Relaxed surfaces of BeSb2Sr2 (Pmmn)

Miller indices refer to the conventional cell with roughly a = 4.4 Å, b = 8.5 Å, c = 7.9 Å. A slab's termination, or an adsorbate's site, needn't be the most stable one. Unless it was free, the lattice is the bulk crystal's, which may come from another functional.

A (001) slab (4 Be, 8 Sb and 8 Sr atoms), relaxed in r2SCAN+rVV10:
20
Lattice="4.3886 0 0 0 8.573 0 0 0 29.8332" pbc="T T F"
Sb 1.097 6.43 7.795
Sr 3.291 4.347 8.859
Sr 3.291 8.513 8.859
Be 1.097 6.43 10.178
Sb 1.097 2.143 10.333
Sb 3.291 6.43 11.529
Be 3.291 2.143 11.649
Sr 1.097 4.377 13.072
Sr 1.097 8.482 13.072
Sb 3.291 2.143 14.056
Sb 1.097 6.43 15.777
Sr 3.291 0.091 16.761
Sr 3.291 4.196 16.761
Be 1.097 6.43 18.184
Sb 1.097 2.143 18.304
Sb 3.291 6.43 19.5
Be 3.291 2.143 19.655
Sr 1.097 0.061 20.974
Sr 1.097 4.226 20.974
Sb 3.291 2.143 22.039

A (011) slab (6 Be, 12 Sb and 12 Sr atoms), relaxed in r2SCAN+rVV10:
30
Lattice="4.3886 0 0 0 11.7364 0 0 0 30.7536" pbc="T T F"
Sb 1.097 1.256 7.668
Sr 3.291 10.399 7.939
Sr 1.097 4.63 8.272
Be 3.291 2.054 8.621
Sb 1.097 7.973 8.59
Sb 3.291 3.767 10.407
Be 1.097 9.583 10.381
Sr 3.291 7.109 10.939
Sr 1.097 1.377 11.134
Sb 3.291 10.499 11.346
Sb 1.097 6.708 13.556
Sr 3.291 4.083 13.756
Sr 1.097 10.131 13.96
Sb 1.097 1.719 14.486
Be 3.291 7.593 14.507
Be 1.097 3.355 16.247
Sb 3.291 9.229 16.268
Sr 3.291 0.817 16.794
Sr 1.097 6.865 16.997
Sb 3.291 4.24 17.198
Sb 1.097 0.449 19.408
Sr 3.291 9.571 19.62
Sr 1.097 3.839 19.814
Sb 1.097 7.182 20.347
Be 3.291 1.365 20.373
Be 1.097 8.894 22.132
Sb 3.291 2.975 22.164
Sr 3.291 6.318 22.482
Sr 1.097 0.549 22.814
Sb 3.291 9.692 23.086

A (012) slab (6 Be, 12 Sb and 12 Sr atoms), relaxed in r2SCAN+rVV10 with the first 14 atoms held:
30
Lattice="4.3886 0 0 0 18.9271 0 0 0 26.6598" pbc="T T F"
Sb 1.097 15.627 11.331
Sr 3.291 18.098 11.348
Sr 1.097 8.595 11.681
Sb 3.291 11.067 11.699
Sb 1.097 1.734 11.978
Be 3.291 2.284 13.155
Sr 3.291 14.055 13.238
Sr 1.097 4.872 13.421
Be 1.097 16.643 13.505
Sb 3.291 17.193 14.682
Sb 1.097 7.86 14.961
Sr 3.291 10.332 14.979
Sr 1.097 0.829 15.311
Sb 3.291 3.301 15.329
Sb 1.097 4.629 7.741
Sr 3.291 7.073 7.777
Sb 1.097 9.591 8.315
Be 3.291 10.02 9.473
Sr 3.291 3.212 9.616
Be 1.097 5.638 9.891
Sr 1.097 12.541 9.941
Sb 3.291 6.133 11.15
Sb 1.097 12.794 15.51
Sr 3.291 6.386 16.719
Be 3.291 13.289 16.768
Sr 1.097 15.715 17.044
Be 1.097 8.908 17.187
Sb 3.291 9.336 18.345
Sr 1.097 11.854 18.883
Sb 3.291 14.298 18.918

A (101) slab (6 Be, 12 Sb and 12 Sr atoms), relaxed in r2SCAN+rVV10:
30
Lattice="8.573 0 0 0 9.1381 0 0 0 28.0958" pbc="T T F"
Be 6.43 5.771 8.303
Sb 6.43 3.595 8.761
Sb 6.43 7.942 9.12
Sr 4.405 1.212 10.064
Sr 8.454 1.212 10.064
Sr 0.045 5.641 10.466
Sr 4.241 5.641 10.466
Sb 2.143 3.213 11.357
Sb 2.143 8.188 11.431
Be 6.43 7.862 11.63
Be 2.143 1.149 12.675
Sb 6.43 0.917 12.845
Sb 6.43 5.806 12.897
Sr 4.387 3.392 13.93
Sr 8.472 3.392 13.93
Sr 0.101 7.854 14.166
Sr 4.186 7.854 14.166
Sb 2.143 5.44 15.199
Sb 2.143 1.191 15.25
Be 6.43 0.959 15.421
Be 2.143 3.384 16.466
Sb 6.43 3.057 16.665
Sb 6.43 8.033 16.739
Sr 4.332 5.605 17.629
Sr 8.528 5.605 17.629
Sr 0.119 0.896 18.032
Sr 4.168 0.896 18.032
Sb 2.143 3.303 18.976
Sb 2.143 7.651 19.335
Be 2.143 5.475 19.792
